Relaxed point defects in Ba2Si3Ge (Pnma)

Each is one defect in a periodic cell, named by the atoms that it adds and removes. Nearby atoms may have rearranged, and its site needn't be the most stable one. Unless it was free, the lattice is the bulk crystal's, which may come from another functional.

Ba in place of one Si atom (Ba17Ge8Si23, charge +3, atomic moments summing to 0.4 μB), loosely relaxed in r2SCAN:
48
Lattice="9.0427 -6.7876 0 9.0427 6.7876 0 0 0 11.6259" pbc="T T T"
Ge 7.207 -1.545 0.533
Ge 7.17 4.903 0.538
Ba 4.884 1.758 0.739
Si 12.952 1.702 1.041
Ba 7.402 -5.089 1.07
Ba 8.198 1.675 1.155
Si 10.874 -3.954 1.707
Si 11.01 0.515 1.714
Si 1.792 0.565 1.675
Si 11.006 2.885 1.706
Ba 4.365 -1.868 2.387
Ba 13.397 -1.504 2.401
Ba 8.906 -1.668 3.596
Ba 8.901 5.054 3.594
Si 6.211 0.513 3.891
Si 6.212 2.899 3.914
Si 6.342 -3.905 4.132
Si 15.385 0.511 4.124
Si 8.184 1.7 4.606
Si 8.328 -5.092 4.724
Ba 2.898 1.694 4.842
Ba 12.113 1.691 4.811
Ge 2.699 -1.735 5.402
Ge 11.745 -1.661 5.406
Ge 6.193 1.685 6.048
Ge 15.378 1.684 6.266
Ba 5.937 -1.696 6.854
Ba 14.974 -1.704 6.853
Si 9.736 -1.621 6.892
Si 9.731 4.994 6.887
Si 11.662 -2.862 7.539
Si 2.609 -0.547 7.54
Si 11.745 -0.492 7.573
Si 11.746 3.871 7.563
Ba 9.115 1.684 7.981
Ba 9.086 -5.101 8.098
Ba 4.573 1.67 8.905
Ba 13.725 1.687 9.354
Si 7.072 -2.735 10.002
Si 16.093 -0.684 10.018
Si 7.17 -0.345 10.002
Si 7.143 3.71 10.002
Ba 10.436 -1.656 10.554
Ba 10.43 5.051 10.551
Si 14.169 -1.934 10.66
Si 5.154 -1.482 10.676
Ge 10.702 -5.109 11.169
Ge 10.985 1.692 11.164

Ba in place of one Si atom (Ba17Ge8Si23, charge +1, atomic moments summing to 0.3 μB), loosely relaxed in r2SCAN:
48
Lattice="9.0427 -6.7876 0 9.0427 6.7876 0 0 0 11.6259" pbc="T T T"
Ge 7.206 -1.582 0.494
Ge 7.167 4.921 0.508
Ba 4.737 1.809 0.784
Ba 7.628 -5.103 1.072
Ba 8.123 1.654 1.096
Si 12.934 1.711 1.065
Si 10.855 -3.935 1.725
Si 1.836 0.539 1.694
Si 10.981 0.52 1.724
Si 10.969 2.887 1.718
Ba 4.351 -1.834 2.326
Ba 13.389 -1.505 2.37
Ba 8.906 5.122 3.548
Ba 8.906 -1.724 3.568
Si 6.23 0.512 3.889
Si 6.219 2.898 3.918
Si 6.321 -3.906 4.158
Si 15.38 0.514 4.159
Si 8.192 1.706 4.602
Si 8.3 -5.077 4.801
Ba 2.873 1.695 4.764
Ba 12.129 1.696 4.812
Ge 2.696 -1.75 5.385
Ge 11.746 -1.648 5.395
Ge 6.187 1.678 6.056
Ge 15.342 1.692 6.311
Ba 5.912 -1.704 6.873
Ba 14.955 -1.707 6.871
Si 9.736 -1.628 6.878
Si 9.725 4.992 6.866
Si 11.666 -2.875 7.514
Si 2.601 -0.54 7.51
Si 11.734 -0.502 7.582
Si 11.732 3.876 7.565
Ba 9.106 1.68 7.982
Ba 9.1 -5.106 8.169
Ba 4.567 1.648 9
Ba 13.725 1.686 9.387
Si 7.107 -2.785 9.987
Si 16.122 -0.649 10
Si 7.199 -0.401 9.952
Si 7.147 3.749 9.964
Si 14.179 -1.896 10.634
Ba 10.464 -1.742 10.608
Si 5.172 -1.503 10.63
Ba 10.458 5.132 10.601
Ge 10.768 -5.107 11.16
Ge 10.969 1.696 11.176

Ba in place of one Si atom (Ba17Ge8Si23, charge -1, atomic moments summing to 0.3 μB), loosely relaxed in r2SCAN:
48
Lattice="9.0427 -6.7876 0 9.0427 6.7876 0 0 0 11.6259" pbc="T T T"
Ge 7.189 -1.595 0.469
Ge 7.175 4.947 0.49
Ba 4.717 1.848 0.897
Ba 7.727 -5.113 1.113
Ba 8.091 1.651 1.116
Si 12.927 1.707 1.073
Si 10.826 -3.881 1.691
Si 1.852 0.51 1.694
Si 10.975 0.512 1.734
Si 10.967 2.902 1.712
Ba 4.387 -1.802 2.343
Ba 13.43 -1.533 2.39
Ba 8.887 -1.735 3.54
Ba 8.894 5.127 3.537
Si 6.214 0.49 3.901
Si 6.216 2.924 3.933
Si 6.303 -3.889 4.166
Si 15.361 0.499 4.168
Si 8.18 1.694 4.602
Ba 2.885 1.687 4.699
Si 8.284 -5.076 4.793
Ba 12.116 1.697 4.801
Ge 2.675 -1.755 5.376
Ge 11.729 -1.65 5.375
Ge 6.181 1.679 6.073
Ge 15.337 1.692 6.319
Ba 5.909 -1.685 6.855
Ba 14.945 -1.726 6.858
Si 9.727 -1.615 6.868
Si 9.719 4.989 6.875
Si 11.651 -2.881 7.496
Si 2.603 -0.539 7.499
Si 11.734 -0.504 7.567
Si 11.731 3.877 7.564
Ba 9.092 1.684 7.978
Ba 9.106 -5.111 8.174
Ba 4.567 1.646 9.038
Ba 13.729 1.664 9.397
Si 7.213 -0.437 9.918
Si 7.103 -2.817 9.972
Si 16.179 -0.65 9.967
Si 7.136 3.748 9.964
Ba 10.486 -1.777 10.637
Si 14.19 -1.842 10.62
Si 5.168 -1.51 10.602
Ba 10.496 5.163 10.646
Ge 10.783 -5.095 11.175
Ge 10.952 1.685 11.181

Ge in place of one Ba atom (Ba15Ge9Si24, charge +2), loosely relaxed in r2SCAN:
48
Lattice="9.0427 -6.7876 0 9.0427 6.7876 0 0 0 11.6259" pbc="T T T"
Ge 7.067 -1.65 0.426
Ge 7.249 5.034 0.457
Ba 7.297 -5.111 0.882
Ba 7.579 1.715 1.1
Si 12.845 1.671 1.096
Si 3.478 1.672 1.353
Si 10.872 0.458 1.67
Si 10.86 2.848 1.74
Si 10.567 -3.869 1.917
Si 1.505 0.458 1.933
Ba 13.463 -1.769 2.243
Ba 4.35 -1.669 2.297
Ba 8.878 -1.501 3.473
Ba 9.083 4.884 3.838
Si 8.936 -4.982 3.906
Si 6.701 -3.938 4.111
Si 6.321 0.516 4.163
Si 15.936 0.497 4.239
Si 6.39 2.897 4.189
Ba 12.228 1.598 4.615
Ba 3.324 1.728 4.719
Si 8.296 1.632 4.892
Ge 11.808 -1.674 5.35
Ge 2.918 -1.438 5.783
Ge 6.276 1.686 6.342
Ge 6.907 -5.022 6.367
Ge 9.47 -4.817 6.381
Si 9.718 -1.49 6.67
Ba 6.229 -1.692 6.926
Ba 15.038 -1.721 6.955
Si 9.642 4.906 7.195
Si 11.433 -3.124 7.327
Si 11.591 3.628 7.329
Si 1.829 0.101 7.404
Si 11.703 -0.672 7.607
Ba 9.111 1.62 8.178
Ba 13.742 1.628 9.319
Ba 4.415 1.704 9.5
Si 7.118 -2.851 9.919
Si 16.254 -0.563 9.923
Si 7.109 -0.449 9.931
Si 7.218 3.822 9.943
Ba 10.307 -1.797 10.532
Si 5.105 -1.637 10.468
Si 14.277 -1.786 10.568
Ba 10.377 5.158 10.632
Ge 10.884 1.707 11.195
Ge 10.513 -5.108 11.429

Ge in place of one Ba atom (Ba15Ge9Si24, charge +4), loosely relaxed in r2SCAN:
48
Lattice="9.0427 -6.7876 0 9.0427 6.7876 0 0 0 11.6259" pbc="T T T"
Ge 7.472 5.107 0.223
Ge 7.099 -1.663 0.428
Ba 7.363 -5.101 0.854
Ba 7.651 1.711 1.116
Si 12.893 1.686 1.128
Si 3.553 1.654 1.381
Si 10.981 0.395 1.716
Si 10.877 2.784 1.805
Si 10.65 -3.875 1.949
Si 1.582 0.437 1.987
Ba 13.617 -1.751 2.123
Ba 4.43 -1.72 2.374
Ba 8.878 -1.505 3.395
Si 9.049 -5.017 3.905
Ba 9.091 4.854 3.955
Si 6.834 -3.93 4.166
Si 6.366 0.495 4.188
Si 16.017 0.507 4.24
Si 6.42 2.865 4.171
Ba 12.04 1.636 4.733
Ba 3.359 1.67 4.763
Si 8.331 1.625 4.914
Ge 11.735 -1.749 5.291
Ge 2.884 -1.52 5.723
Ge 6.859 -5.067 6.381
Ge 9.402 -4.486 6.411
Ge 6.303 1.705 6.351
Si 9.646 -1.668 6.599
Ba 14.781 -1.709 6.781
Ba 6.168 -1.684 6.909
Si 1.271 -0.189 6.922
Si 11.547 -3.115 7.352
Si 11.082 4.062 7.536
Si 11.564 -0.712 7.556
Si 8.87 5.008 7.859
Ba 9.13 1.519 8.19
Ba 13.669 1.698 9.304
Ba 4.49 1.752 9.538
Si 16.59 -0.469 9.68
Si 7.397 3.818 9.792
Si 7.112 -2.847 9.9
Si 7.107 -0.447 9.943
Si 14.539 -1.642 10.25
Si 5.125 -1.63 10.512
Ba 10.268 -1.841 10.56
Ba 10.677 5.08 10.852
Ge 10.885 1.647 11.254
Ge 10.564 -5.141 11.472

Ge in place of one Ba atom (Ba15Ge9Si24, charge -2), relaxed in r2SCAN:
48
Lattice="9.0427 -6.7876 0 9.0427 6.7876 0 0 0 11.6259" pbc="T T T"
Ge 7.285 -1.645 0.345
Ge 7.29 5.039 0.341
Ba 7.533 -5.111 1.023
Si 3.626 1.675 1.184
Si 12.895 1.684 1.194
Si 10.68 -3.897 1.728
Si 11.014 0.286 1.685
Si 1.633 0.469 1.732
Si 11.006 3.071 1.686
Ba 13.49 -1.842 2.165
Ba 4.441 -1.588 2.17
Ge 9.041 1.676 2.195
Ba 8.872 -1.568 3.435
Ba 8.859 4.924 3.435
Si 6.314 -3.905 4.077
Si 15.351 0.482 4.072
Si 6.162 0.499 4.242
Si 6.173 2.856 4.246
Si 8.268 -5.112 4.74
Ba 2.977 1.675 4.735
Ba 12.182 1.674 4.714
Si 8.146 1.667 4.794
Ge 2.72 -1.713 5.325
Ge 11.771 -1.715 5.326
Ge 15.294 1.68 6.234
Ge 6.206 1.674 6.418
Si 9.765 -1.73 6.815
Si 9.757 5.09 6.817
Ba 5.927 -1.726 6.871
Ba 14.975 -1.701 6.869
Si 11.754 -2.899 7.497
Si 2.705 -0.531 7.498
Si 11.721 -0.524 7.491
Si 11.714 3.881 7.489
Ba 9.156 -5.107 8.019
Ba 9.146 1.678 8.071
Ba 13.654 1.675 9.426
Ba 4.762 1.681 9.625
Si 7.286 -0.602 9.787
Si 16.265 -0.452 9.846
Si 7.282 3.952 9.804
Si 7.222 -2.983 9.871
Si 5.289 -1.73 10.485
Ba 10.459 -1.747 10.541
Si 14.331 -1.691 10.486
Ba 10.452 5.107 10.542
Ge 10.736 -5.11 11.214
Ge 10.783 1.677 11.311

Ge in place of one Ba atom (Ba15Ge9Si24, charge -4), loosely relaxed in r2SCAN:
48
Lattice="9.0427 -6.7876 0 9.0427 6.7876 0 0 0 11.6259" pbc="T T T"
Ge 7.255 -1.687 0.337
Ge 7.253 5.086 0.336
Ba 7.511 -5.096 1.013
Si 12.937 1.7 1.103
Si 3.628 1.687 1.166
Si 10.946 0.391 1.555
Si 10.937 2.995 1.556
Si 10.681 -3.889 1.719
Si 1.636 0.485 1.72
Ba 13.468 -1.822 2.176
Ba 4.423 -1.588 2.171
Ge 9.01 1.688 2.466
Ba 8.883 -1.526 3.38
Ba 8.877 4.917 3.386
Si 6.272 -3.893 4.043
Si 15.311 0.493 4.03
Si 6.335 0.527 4.307
Si 6.346 2.862 4.328
Si 8.233 -5.101 4.696
Ba 12.033 1.686 4.68
Ba 3.141 1.692 4.79
Si 8.369 1.683 4.894
Ge 2.695 -1.663 5.305
Ge 11.732 -1.736 5.303
Ge 15.26 1.684 6.189
Ge 6.075 1.682 6.511
Ba 5.931 -1.675 6.846
Si 9.729 -1.749 6.812
Ba 14.955 -1.726 6.846
Si 9.736 5.144 6.818
Si 11.689 3.912 7.449
Si 11.736 -2.925 7.475
Si 2.71 -0.482 7.482
Si 11.687 -0.529 7.451
Ba 9.144 -5.093 7.962
Ba 9.099 1.69 8.088
Ba 13.681 1.697 9.312
Ba 4.699 1.686 9.533
Si 7.21 -2.951 9.821
Si 7.258 -0.561 9.812
Si 16.246 -0.451 9.813
Si 7.25 3.947 9.819
Si 5.268 -1.726 10.468
Ba 10.426 -1.708 10.499
Si 14.304 -1.668 10.471
Ba 10.43 5.099 10.501
Ge 10.974 1.694 11.112
Ge 10.733 -5.095 11.194

Ge in place of one Ba atom (Ba15Ge9Si24, charge +3, atomic moments summing to 0.4 μB), loosely relaxed in r2SCAN:
48
Lattice="9.0427 -6.7876 0 9.0427 6.7876 0 0 0 11.6259" pbc="T T T"
Ge 7.472 5.09 0.218
Ge 7.093 -1.658 0.442
Ba 7.345 -5.109 0.839
Ba 7.667 1.731 1.112
Si 12.886 1.683 1.107
Si 3.529 1.666 1.379
Si 10.967 0.408 1.712
Si 10.885 2.799 1.809
Si 10.619 -3.866 1.928
Si 1.547 0.449 1.979
Ba 13.61 -1.742 2.118
Ba 4.406 -1.701 2.384
Ba 8.887 -1.499 3.414
Si 8.992 -4.982 3.879
Si 6.752 -3.928 4.084
Ba 9.139 4.908 4.104
Si 6.353 0.521 4.158
Si 15.975 0.508 4.195
Si 6.419 2.896 4.16
Ba 12.069 1.641 4.74
Ba 3.329 1.673 4.762
Si 8.323 1.641 4.894
Ge 11.741 -1.732 5.304
Ge 2.961 -1.489 5.85
Ge 6.844 -5.039 6.322
Ge 6.298 1.71 6.327
Ge 9.422 -4.64 6.397
Si 9.66 -1.683 6.63
Ba 14.778 -1.703 6.803
Ba 6.216 -1.685 6.902
Si 1.493 -0.137 7.214
Si 11.524 -3.119 7.356
Si 11.061 3.865 7.432
Si 11.584 -0.692 7.561
Si 8.936 5.024 7.825
Ba 9.107 1.494 8.183
Ba 13.653 1.685 9.275
Ba 4.454 1.722 9.494
Si 16.572 -0.475 9.68
Si 7.412 3.823 9.767
Si 7.111 -2.847 9.913
Si 7.092 -0.446 9.956
Si 14.534 -1.666 10.257
Ba 10.272 -1.829 10.546
Si 5.121 -1.645 10.528
Ba 10.674 5.086 10.79
Ge 10.876 1.666 11.247
Ge 10.557 -5.141 11.453

Ge in place of one Ba atom (Ba15Ge9Si24, charge -1, atomic moments summing to 0.3 μB), relaxed in r2SCAN:
48
Lattice="9.0427 -6.7876 0 9.0427 6.7876 0 0 0 11.6259" pbc="T T T"
Ge 7.288 -1.667 0.362
Ge 7.288 5.041 0.362
Ba 7.536 -5.109 1.011
Si 12.884 1.681 1.143
Si 3.657 1.675 1.178
Si 10.701 -3.911 1.717
Si 10.946 0.409 1.706
Si 1.656 0.482 1.719
Si 10.945 2.95 1.71
Ba 13.475 -1.833 2.169
Ba 4.432 -1.597 2.17
Ge 8.832 1.678 2.154
Ba 8.841 -1.632 3.505
Ba 8.835 4.997 3.508
Si 6.296 -3.911 4.074
Si 15.335 0.486 4.07
Si 6.208 0.505 4.191
Si 6.211 2.853 4.198
Si 8.26 -5.111 4.726
Ba 2.98 1.673 4.738
Si 8.203 1.673 4.783
Ba 12.174 1.674 4.76
Ge 2.732 -1.706 5.331
Ge 11.779 -1.721 5.331
Ge 15.301 1.68 6.234
Ge 6.254 1.674 6.37
Si 9.775 -1.741 6.824
Si 9.773 5.103 6.827
Ba 5.934 -1.724 6.884
Ba 14.979 -1.699 6.884
Si 11.769 -2.905 7.505
Si 2.727 -0.527 7.51
Si 11.729 -0.529 7.493
Si 11.726 3.885 7.49
Ba 9.163 -5.113 8.013
Ba 9.146 1.674 8.072
Ba 13.671 1.676 9.398
Ba 4.78 1.675 9.616
Si 7.284 -0.6 9.812
Si 7.283 3.954 9.821
Si 7.233 -2.982 9.871
Si 16.275 -0.45 9.861
Si 5.292 -1.745 10.497
Ba 10.447 -1.741 10.532
Si 14.334 -1.682 10.497
Ba 10.446 5.105 10.532
Ge 10.766 -5.108 11.2
Ge 10.786 1.682 11.256

Ge in place of one Ba atom (Ba15Ge9Si24, charge -3, atomic moments summing to 0.4 μB), loosely relaxed in r2SCAN:
48
Lattice="9.0427 -6.7876 0 9.0427 6.7876 0 0 0 11.6259" pbc="T T T"
Ge 7.265 -1.668 0.331
Ge 7.264 5.069 0.331
Ba 7.518 -5.096 1.01
Si 12.916 1.696 1.136
Si 3.626 1.687 1.169
Si 10.953 0.371 1.609
Si 10.949 3.015 1.612
Si 10.678 -3.887 1.714
Si 1.633 0.483 1.715
Ba 13.461 -1.811 2.161
Ba 4.418 -1.596 2.16
Ge 8.973 1.689 2.384
Ba 8.877 -1.536 3.396
Ba 8.875 4.926 3.404
Si 15.329 0.495 4.042
Si 6.292 -3.892 4.051
Si 6.244 0.522 4.246
Si 6.254 2.87 4.261
Si 8.25 -5.1 4.709
Ba 12.103 1.688 4.684
Ba 3.063 1.69 4.752
Si 8.244 1.686 4.863
Ge 2.712 -1.679 5.309
Ge 11.752 -1.721 5.306
Ge 15.278 1.687 6.203
Ge 6.157 1.685 6.444
Ba 5.935 -1.69 6.84
Si 9.749 -1.736 6.805
Ba 14.97 -1.707 6.84
Si 9.752 5.128 6.81
Si 11.75 -2.901 7.481
Si 2.716 -0.503 7.486
Si 11.702 -0.516 7.46
Si 11.702 3.899 7.459
Ba 9.159 -5.099 7.975
Ba 9.126 1.689 8.063
Ba 13.67 1.692 9.36
Ba 4.728 1.686 9.564
Si 7.215 -2.96 9.83
Si 7.264 -0.574 9.795
Si 16.254 -0.444 9.82
Si 7.259 3.958 9.803
Si 5.274 -1.729 10.466
Ba 10.439 -1.716 10.52
Si 14.313 -1.668 10.469
Ba 10.44 5.108 10.521
Ge 10.736 -5.095 11.195
Ge 10.905 1.695 11.183

Ge in place of one Si atom (Ba16Ge9Si23, charge +2), relaxed in r2SCAN:
48
Lattice="9.0427 -6.7876 0 9.0427 6.7876 0 0 0 11.6259" pbc="T T T"
Ge 7.326 -1.696 0.436
Ge 7.32 5.088 0.433
Ba 7.651 1.693 1.02
Ba 7.415 -5.096 1.091
Si 12.777 1.693 1.078
Ge 4.014 1.703 1.352
Si 10.945 -3.862 1.712
Si 1.899 0.463 1.704
Si 10.802 0.504 1.705
Si 10.804 2.888 1.7
Ba 4.395 -1.78 2.208
Ba 13.438 -1.613 2.21
Ba 8.904 -1.663 3.607
Ba 8.909 5.064 3.604
Si 6.341 -3.895 4.116
Si 6.21 0.468 4.113
Si 15.382 0.495 4.112
Si 6.211 2.922 4.115
Si 8.182 1.697 4.639
Si 8.334 -5.097 4.658
Ba 12.124 1.692 4.722
Ba 2.969 1.687 4.835
Ge 2.788 -1.703 5.381
Ge 11.83 -1.694 5.381
Ge 6.13 1.69 6.217
Ge 15.398 1.69 6.245
Ba 5.961 -1.711 6.911
Si 9.809 -1.707 6.895
Ba 15.005 -1.685 6.913
Si 9.811 5.087 6.893
Si 11.792 -2.871 7.548
Si 11.778 -0.481 7.511
Si 11.78 3.862 7.507
Si 2.75 -0.536 7.552
Ba 9.211 -5.105 8.029
Ba 9.138 1.691 7.962
Ba 13.716 1.69 9.418
Ba 4.666 1.685 9.479
Si 7.33 -2.9 9.906
Si 7.273 -0.515 9.917
Si 16.366 -0.508 9.902
Si 7.267 3.895 9.918
Si 5.321 -1.774 10.536
Ba 10.534 -1.647 10.541
Si 14.356 -1.637 10.533
Ba 10.526 5.036 10.538
Ge 10.802 1.691 11.175
Ge 10.71 -5.092 11.28

Si in place of one Ba atom (Ba15Ge8Si25, charge +2), loosely relaxed in r2SCAN:
48
Lattice="9.0427 -6.7876 0 9.0427 6.7876 0 0 0 11.6259" pbc="T T T"
Ge 7.171 -1.631 0.466
Ge 7.186 5.049 0.46
Ba 7.314 -5.089 0.909
Ba 7.56 1.722 1.099
Si 12.844 1.704 1.141
Si 3.519 1.701 1.419
Si 10.873 0.479 1.659
Si 10.834 2.869 1.684
Si 1.598 0.426 1.923
Si 10.573 -3.891 1.989
Ba 13.416 -1.755 2.257
Ba 4.382 -1.713 2.297
Ba 8.854 -1.413 3.413
Ba 8.958 4.887 3.608
Si 9.066 -4.866 3.922
Si 6.789 -3.836 4.237
Si 6.297 0.531 4.21
Si 6.287 2.909 4.225
Si 16.123 0.637 4.391
Ba 11.97 1.615 4.702
Ba 3.242 1.484 4.919
Si 8.25 1.707 4.888
Ge 2.829 -1.86 5.381
Ge 11.825 -1.807 5.379
Si 9.17 -3.825 6.103
Ge 6.266 1.705 6.388
Ge 7.027 -4.923 6.525
Si 9.647 -1.464 6.594
Si 9.877 4.898 6.871
Ba 5.926 -1.671 6.974
Ba 15.328 -1.688 6.954
Si 11.264 -3.231 7.342
Si 11.859 3.676 7.485
Si 2.76 -0.71 7.568
Si 11.666 -0.909 7.676
Ba 9.15 1.665 8.169
Ba 13.771 1.635 9.375
Ba 4.422 1.691 9.555
Si 7.126 -2.838 9.945
Si 16.241 -0.57 9.936
Si 7.14 -0.447 9.948
Si 7.192 3.823 9.963
Si 14.239 -1.779 10.537
Ba 10.381 5.134 10.482
Ba 10.276 -1.805 10.627
Si 5.159 -1.621 10.607
Ge 10.913 1.69 11.173
Ge 10.538 -5.096 11.476

Si in place of one Ba atom (Ba15Ge8Si25, charge +4), loosely relaxed in r2SCAN:
48
Lattice="9.0427 -6.7876 0 9.0427 6.7876 0 0 0 11.6259" pbc="T T T"
Ge 7.006 -1.647 0.386
Ge 7.264 5.067 0.41
Ba 7.288 -5.105 0.885
Ba 7.538 1.733 1.094
Si 12.841 1.69 1.125
Si 3.49 1.69 1.382
Si 10.892 0.43 1.661
Si 10.826 2.814 1.758
Si 10.564 -3.88 1.972
Si 1.558 0.439 1.958
Ba 13.473 -1.776 2.179
Ba 4.351 -1.694 2.266
Ba 8.827 -1.452 3.335
Ba 9.071 4.868 3.823
Si 9.055 -4.912 3.893
Si 6.775 -3.885 4.214
Si 6.295 0.534 4.191
Si 6.369 2.913 4.214
Si 16.114 0.584 4.376
Ba 12.155 1.546 4.636
Ba 3.306 1.617 4.789
Si 8.276 1.63 4.923
Ge 11.806 -1.779 5.322
Ge 3.013 -1.744 5.549
Si 9.156 -3.867 6.073
Ge 6.248 1.714 6.375
Ge 7.004 -4.966 6.507
Si 9.645 -1.464 6.508
Ba 6.122 -1.645 6.947
Ba 15.111 -1.687 6.954
Si 9.593 4.949 7.248
Si 11.271 -3.219 7.277
Si 11.567 3.663 7.382
Si 2.373 -0.434 7.454
Si 11.624 -0.891 7.636
Ba 9.1 1.579 8.202
Ba 13.721 1.593 9.344
Ba 4.392 1.75 9.525
Si 7.063 -2.852 9.888
Si 16.349 -0.536 9.884
Si 7.055 -0.438 9.91
Si 7.275 3.82 9.931
Si 5.044 -1.632 10.402
Si 14.334 -1.752 10.453
Ba 10.226 -1.834 10.585
Ba 10.415 5.121 10.721
Ge 10.884 1.692 11.205
Ge 10.493 -5.11 11.479

Si in place of one Ba atom (Ba15Ge8Si25, charge -2), relaxed in r2SCAN:
48
Lattice="9.0427 -6.7876 0 9.0427 6.7876 0 0 0 11.6259" pbc="T T T"
Si 8.359 0.696 0.229
Ge 7.273 5.085 0.421
Ge 7.454 -1.777 0.478
Si 12.746 1.422 0.995
Ba 7.544 -5.108 1.071
Si 3.693 1.671 1.235
Si 10.958 2.927 1.6
Si 10.559 0.609 1.748
Si 10.731 -3.902 1.751
Si 1.671 0.509 1.771
Ba 13.404 -1.758 2.234
Ba 4.427 -1.607 2.19
Ba 8.792 -1.482 3.52
Ba 8.823 4.925 3.527
Si 6.28 -3.896 4.095
Si 15.319 0.492 4.101
Si 6.2 0.549 4.256
Si 6.201 2.898 4.259
Si 8.247 -5.095 4.746
Ba 12.088 1.677 4.701
Ba 3.037 1.691 4.79
Si 8.157 1.723 4.917
Ge 2.747 -1.694 5.343
Ge 11.732 -1.722 5.343
Ge 15.287 1.696 6.251
Ge 6.162 1.715 6.442
Si 9.788 5.093 6.848
Ba 5.983 -1.68 6.931
Si 9.749 -1.715 6.867
Ba 14.939 -1.697 6.943
Si 11.735 -2.906 7.517
Si 2.744 -0.532 7.524
Si 11.717 -0.512 7.493
Si 11.734 3.868 7.481
Ba 9.179 -5.12 8.028
Ba 9.11 1.676 8.153
Ba 13.679 1.763 9.394
Ba 4.857 1.661 9.679
Si 7.454 -0.618 9.816
Si 7.357 -3.027 9.943
Si 16.272 -0.399 9.918
Si 7.322 3.98 9.895
Ba 10.689 -1.747 10.549
Si 14.351 -1.673 10.536
Ba 10.425 5.151 10.542
Si 5.463 -1.707 10.611
Ge 10.716 1.748 11.095
Ge 10.815 -5.109 11.236

Si in place of one Ba atom (Ba15Ge8Si25, charge -4), loosely relaxed in r2SCAN:
48
Lattice="9.0427 -6.7876 0 9.0427 6.7876 0 0 0 11.6259" pbc="T T T"
Ge 7.252 -1.68 0.34
Ge 7.25 5.082 0.337
Ba 7.51 -5.097 1.013
Si 12.92 1.698 1.115
Si 3.626 1.688 1.168
Si 10.912 0.398 1.563
Si 10.907 2.989 1.564
Si 10.678 -3.89 1.721
Si 1.633 0.485 1.722
Ba 13.459 -1.816 2.172
Ba 4.414 -1.592 2.173
Si 9.094 1.689 2.481
Ba 8.88 -1.524 3.373
Ba 8.879 4.917 3.378
Si 6.277 -3.893 4.044
Si 15.314 0.494 4.031
Si 6.362 0.53 4.326
Si 6.372 2.861 4.347
Si 8.237 -5.103 4.698
Ba 12.046 1.69 4.681
Ba 3.151 1.688 4.781
Si 8.425 1.686 4.815
Ge 2.692 -1.663 5.305
Ge 11.73 -1.737 5.303
Ge 15.263 1.685 6.191
Ge 6.048 1.684 6.521
Si 9.728 -1.745 6.814
Si 9.733 5.134 6.817
Ba 5.922 -1.674 6.853
Ba 14.954 -1.726 6.854
Si 11.731 -2.926 7.473
Si 2.698 -0.48 7.478
Si 11.69 -0.532 7.453
Si 11.693 3.915 7.451
Ba 9.147 -5.1 7.967
Ba 9.09 1.695 8.037
Ba 13.672 1.693 9.329
Ba 4.695 1.685 9.534
Si 7.206 -2.953 9.828
Si 7.258 -0.563 9.811
Si 16.243 -0.45 9.816
Si 7.249 3.949 9.817
Si 5.266 -1.724 10.47
Ba 10.425 -1.707 10.502
Si 14.302 -1.67 10.472
Ba 10.424 5.1 10.498
Ge 10.959 1.694 11.114
Ge 10.73 -5.095 11.195

Si in place of one Ba atom (Ba15Ge8Si25, charge -1, atomic moments summing to 0.3 μB), relaxed in r2SCAN:
48
Lattice="9.0427 -6.7876 0 9.0427 6.7876 0 0 0 11.6259" pbc="T T T"
Si 8.33 0.759 0.24
Ge 7.286 5.066 0.415
Ge 7.419 -1.738 0.487
Si 12.699 1.385 0.985
Ba 7.564 -5.141 1.064
Si 3.682 1.68 1.236
Si 10.939 2.927 1.595
Si 10.512 0.612 1.724
Si 10.719 -3.9 1.76
Si 1.666 0.511 1.777
Ba 13.435 -1.802 2.22
Ba 4.401 -1.592 2.204
Ba 8.826 4.918 3.533
Ba 8.796 -1.568 3.602
Si 6.276 -3.905 4.076
Si 15.319 0.487 4.093
Si 6.191 0.524 4.24
Si 6.201 2.875 4.26
Si 8.246 -5.099 4.735
Ba 12.109 1.684 4.726
Ba 3.039 1.686 4.791
Si 8.155 1.685 4.875
Ge 2.738 -1.698 5.353
Ge 11.749 -1.707 5.358
Ge 15.289 1.699 6.24
Ge 6.175 1.684 6.432
Ba 5.936 -1.684 6.906
Si 9.774 -1.704 6.898
Ba 14.973 -1.703 6.935
Si 9.786 5.096 6.861
Si 11.768 -2.891 7.523
Si 2.738 -0.521 7.528
Si 11.747 -0.501 7.508
Si 11.744 3.885 7.504
Ba 9.184 -5.119 8.012
Ba 9.141 1.71 8.059
Ba 13.698 1.742 9.39
Ba 4.825 1.691 9.669
Si 7.47 -0.591 9.868
Si 16.286 -0.411 9.917
Si 7.322 3.972 9.882
Si 7.388 -2.98 9.967
Si 14.358 -1.673 10.532
Ba 10.413 5.157 10.544
Ba 10.701 -1.744 10.56
Si 5.455 -1.65 10.597
Ge 10.698 1.735 11.093
Ge 10.803 -5.106 11.242

Si in place of one Ba atom (Ba15Ge8Si25, charge -3, atomic moments summing to 0.4 μB), loosely relaxed in r2SCAN:
48
Lattice="9.0427 -6.7876 0 9.0427 6.7876 0 0 0 11.6259" pbc="T T T"
Ge 7.259 -1.663 0.331
Ge 7.26 5.064 0.331
Ba 7.516 -5.096 1.012
Si 12.905 1.696 1.142
Si 3.621 1.687 1.167
Si 10.932 0.373 1.621
Si 10.929 3.012 1.625
Si 10.674 -3.888 1.714
Si 1.628 0.483 1.716
Ba 13.454 -1.811 2.159
Ba 4.411 -1.595 2.16
Si 9.08 1.689 2.434
Ba 8.874 -1.533 3.387
Ba 8.872 4.921 3.394
Si 15.339 0.495 4.047
Si 6.302 -3.892 4.057
Si 6.246 0.524 4.244
Si 6.255 2.868 4.257
Si 8.257 -5.101 4.717
Ba 3.066 1.689 4.747
Ba 12.124 1.688 4.685
Si 8.261 1.687 4.792
Ge 2.709 -1.682 5.307
Ge 11.751 -1.72 5.305
Ge 15.284 1.688 6.21
Ge 6.161 1.686 6.443
Ba 5.932 -1.692 6.843
Si 9.748 -1.733 6.803
Ba 14.971 -1.705 6.842
Si 9.75 5.124 6.807
Si 11.747 -2.9 7.48
Si 2.711 -0.504 7.484
Si 11.704 -0.516 7.46
Si 11.702 3.9 7.46
Ba 9.158 -5.1 7.985
Ba 9.118 1.69 8.034
Ba 13.664 1.692 9.369
Ba 4.724 1.686 9.566
Si 7.209 -2.96 9.833
Si 7.262 -0.574 9.793
Si 16.248 -0.443 9.823
Si 7.258 3.958 9.8
Si 5.27 -1.726 10.465
Ba 10.433 -1.716 10.522
Si 14.309 -1.672 10.468
Ba 10.434 5.108 10.522
Ge 10.73 -5.095 11.194
Ge 10.892 1.696 11.19
